Relaxed structures: Pmmn Ag3Sn(021) on P-6m2 WN(0001)

1 cell of Ag3Sn(021) on 8 of WN(0001), with [100] along [1-100]; the film is strained by +3.4% and −4.8% in the plane and +1.2% along its normal. The learned potential PET-MAD placed the film on the substrate, for up to three pairs of terminations. DFT then relaxed up to 6 Å on each side of the interface, with the rest of the substrate held and the rest of the film rigid, and the same atoms of each slab alone.

The interface (30 Ag, 32 N, 10 Sn and 32 W atoms), relaxed in r2SCAN+rVV10:
104
Lattice="0 4.9275 0 -11.3795 0 0 0 0 38.4" pbc="T T F"
N -11.373 1.647 7.57
N -8.528 1.647 7.57
N -5.683 1.647 7.57
N -2.838 1.647 7.57
N -9.951 4.111 7.57
N -7.106 4.111 7.57
N -4.261 4.111 7.57
N -1.416 4.111 7.57
W -11.374 0.004 8.7
W -8.529 0.004 8.7
W -5.684 0.004 8.7
W -2.84 0.004 8.7
W -9.952 2.468 8.7
W -7.107 2.468 8.7
W -4.262 2.468 8.7
W -1.417 2.468 8.7
N -11.377 1.645 10.237
N -8.532 1.645 10.237
N -5.687 1.645 10.237
N -2.842 1.645 10.237
N -9.955 4.109 10.237
N -7.11 4.109 10.237
N -4.265 4.109 10.237
N -1.42 4.109 10.237
W -11.378 0.002 11.608
W -8.533 0.002 11.608
W -5.688 0.002 11.608
W -2.844 0.002 11.608
W -9.956 2.466 11.608
W -7.111 2.466 11.608
W -4.266 2.466 11.608
W -1.421 2.466 11.608
N -8.533 1.646 13.041
N -5.691 1.649 13.045
N -2.843 1.649 13.037
N -0.001 1.649 13.046
N -9.956 4.115 13.04
N -7.111 4.117 13.043
N -4.267 4.112 13.042
N -1.421 4.111 13.041
W -11.368 0.003 14.484
W -5.686 0.002 14.485
W -2.851 0.012 14.48
W -9.961 2.468 14.485
W -7.112 2.467 14.486
W -4.265 2.462 14.488
W -1.429 2.454 14.496
W -8.537 4.925 14.493
N -11.37 1.651 15.895
N -8.537 1.652 15.889
N -5.688 1.654 15.894
N -2.853 1.65 15.896
N -9.96 4.103 15.898
N -7.113 4.108 15.884
N -4.266 4.11 15.893
N -1.425 4.11 15.872
W -8.534 0.011 17.332
W -5.7 0.003 17.326
W -2.83 0.001 17.328
W -0.007 0.005 17.323
W -7.109 2.469 17.344
W -4.269 2.482 17.346
W -1.415 2.478 17.334
W -9.967 2.464 17.354
Ag -9.982 0.833 19.742
Sn -4.251 0.828 19.692
Ag -1.396 0.792 19.726
Ag -7.121 0.831 19.761
Sn -8.544 3.279 19.772
Ag -5.691 3.276 19.812
Ag -2.814 3.271 19.799
Ag -0.031 3.252 19.798
Ag -8.534 0.077 22.141
Ag -5.683 0.108 22.105
Ag -2.857 0.122 22.144
Sn -0.002 0.101 22.121
Ag -7.109 2.551 22.444
Ag -1.431 2.574 22.417
Ag -9.941 2.551 22.822
Sn -4.247 2.61 22.916
Ag -9.969 0.186 24.645
Sn -7.131 0.188 24.605
Ag -4.268 0.182 24.647
Ag -1.442 0.177 24.606
Ag -8.546 2.642 25.514
Ag -2.867 2.643 25.513
Ag -5.695 2.65 25.555
Sn -0.005 2.639 25.556
Sn -2.852 0.182 27.245
Ag -8.577 0.176 27.312
Ag -5.703 0.182 27.267
Ag -11.357 0.176 27.362
Ag -9.976 2.639 28.05
Sn -7.095 2.646 28.131
Ag -4.241 2.648 28.095
Ag -1.464 2.643 28.156
Ag -4.275 0.187 29.923
Ag -7.104 0.185 29.954
Ag -1.455 0.183 29.954
Sn -9.982 0.187 30.139
Ag -5.675 2.648 30.592
Ag -0.039 2.649 30.574
Ag -8.552 2.65 30.605
Sn -2.878 2.651 30.88

The strained slab of Pmmn Ag3Sn(021) alone (30 Ag and 10 Sn atoms), relaxed in r2SCAN+rVV10:
40
Lattice="0 4.9275 0 -11.3795 0 0 0 0 25.6" pbc="T T F"
Sn -4.251 0.147 7.049
Ag -9.97 0.148 7.279
Ag -7.093 0.149 7.277
Ag -1.466 0.146 7.282
Sn -8.513 2.612 7.774
Ag -5.684 2.612 7.883
Ag -2.859 2.609 8.005
Ag -0.004 2.61 7.985
Ag -5.676 0.144 9.707
Sn -0.037 0.143 9.734
Ag -8.533 0.142 9.822
Ag -2.88 0.143 9.814
Ag -7.155 2.607 10.523
Ag -9.924 2.607 10.569
Sn -4.284 2.606 10.615
Ag -1.418 2.605 10.628
Sn -7.133 0.146 12.325
Ag -1.443 0.135 12.325
Ag -9.971 0.144 12.364
Ag -4.27 0.141 12.366
Ag -8.548 2.601 13.234
Ag -2.869 2.601 13.232
Ag -5.697 2.608 13.275
Sn -0.007 2.598 13.275
Ag -8.579 0.135 15.031
Ag -5.704 0.141 14.986
Sn -2.854 0.141 14.964
Ag -11.358 0.135 15.082
Ag -9.978 2.598 15.77
Ag -4.242 2.607 15.815
Sn -7.097 2.604 15.85
Ag -1.466 2.601 15.876
Ag -4.277 0.146 17.642
Ag -7.105 0.144 17.673
Ag -1.457 0.142 17.674
Sn -9.984 0.146 17.859
Ag -8.554 2.609 18.324
Ag -5.676 2.606 18.312
Ag -0.041 2.607 18.294
Sn -2.88 2.61 18.6

The interface (30 Ag, 32 N, 10 Sn and 32 W atoms), relaxed in r2SCAN+rVV10:
104
Lattice="0 4.9275 0 -11.3795 0 0 0 0 38.4" pbc="T T F"
W -11.373 0.006 7.622
W -8.528 0.006 7.622
W -5.683 0.006 7.622
W -2.838 0.006 7.622
W -9.951 2.47 7.622
W -7.106 2.47 7.622
W -4.261 2.47 7.622
W -1.416 2.47 7.622
N -11.372 1.647 9.049
N -8.527 1.647 9.049
N -5.682 1.647 9.049
N -2.837 1.647 9.049
N -9.949 4.111 9.049
N -7.104 4.111 9.049
N -4.26 4.111 9.049
N -1.415 4.111 9.049
W -11.371 0.005 10.425
W -8.526 0.005 10.425
W -5.681 0.005 10.425
W -2.836 0.005 10.425
W -9.948 2.469 10.425
W -7.103 2.469 10.425
W -4.258 2.469 10.425
W -1.414 2.469 10.425
N -11.376 1.644 11.873
N -8.531 1.644 11.873
N -5.686 1.644 11.873
N -2.841 1.644 11.873
N -9.954 4.108 11.873
N -7.109 4.108 11.873
N -4.264 4.108 11.873
N -1.419 4.108 11.873
W -9.954 2.458 13.297
W -7.11 2.46 13.295
W -4.261 2.457 13.291
W -1.419 2.456 13.296
W -11.375 4.92 13.296
W -8.53 4.918 13.297
W -5.688 4.919 13.293
W -2.839 4.922 13.294
N -11.374 1.637 14.72
N -8.533 1.638 14.718
N -5.685 1.638 14.714
N -2.841 1.635 14.722
N -9.955 4.102 14.721
N -7.109 4.104 14.724
N -4.263 4.101 14.71
N -1.414 4.103 14.718
W -7.107 2.449 16.157
W -9.954 2.458 16.166
W -4.272 2.462 16.155
W -1.41 2.462 16.158
W -11.375 4.92 16.171
W -8.54 4.922 16.166
W -5.676 4.924 16.157
W -2.841 4.904 16.158
N -11.377 1.643 17.369
N -8.531 1.641 17.361
N -5.685 1.637 17.36
N -2.842 1.63 17.37
N -9.955 4.098 17.377
N -7.104 4.101 17.377
N -4.265 4.098 17.358
N -1.418 4.101 17.369
Sn -2.861 1.72 19.513
Ag -8.529 1.636 19.595
Ag -5.68 1.65 19.643
Ag -0.011 1.655 19.601
Sn -7.093 4.061 19.564
Ag -9.943 4.093 19.663
Ag -4.28 4.126 19.725
Ag -1.433 4.137 19.681
Sn -9.942 0.91 21.916
Ag -7.106 0.946 22.008
Ag -4.276 0.913 21.98
Ag -1.428 0.888 22.01
Ag -11.378 3.362 22.265
Ag -5.685 3.389 22.602
Ag -8.517 3.385 22.783
Sn -2.816 3.373 22.814
Ag -8.533 0.907 24.518
Sn -5.695 0.909 24.478
Ag -2.832 0.904 24.52
Ag -0.006 0.898 24.479
Sn -9.949 3.361 25.429
Ag -7.11 3.364 25.388
Ag -4.259 3.371 25.428
Ag -1.431 3.364 25.386
Ag -4.266 0.903 27.14
Sn -1.416 0.904 27.118
Ag -9.92 0.897 27.236
Ag -7.141 0.898 27.185
Ag -8.54 3.361 27.923
Sn -5.659 3.367 28.004
Ag -2.804 3.369 27.968
Ag -0.028 3.364 28.029
Ag -5.668 0.907 29.827
Ag -2.839 0.909 29.796
Ag -0.019 0.905 29.828
Sn -8.546 0.909 30.013
Ag -9.983 3.37 30.448
Ag -7.116 3.372 30.478
Ag -4.239 3.369 30.465
Sn -1.442 3.373 30.753
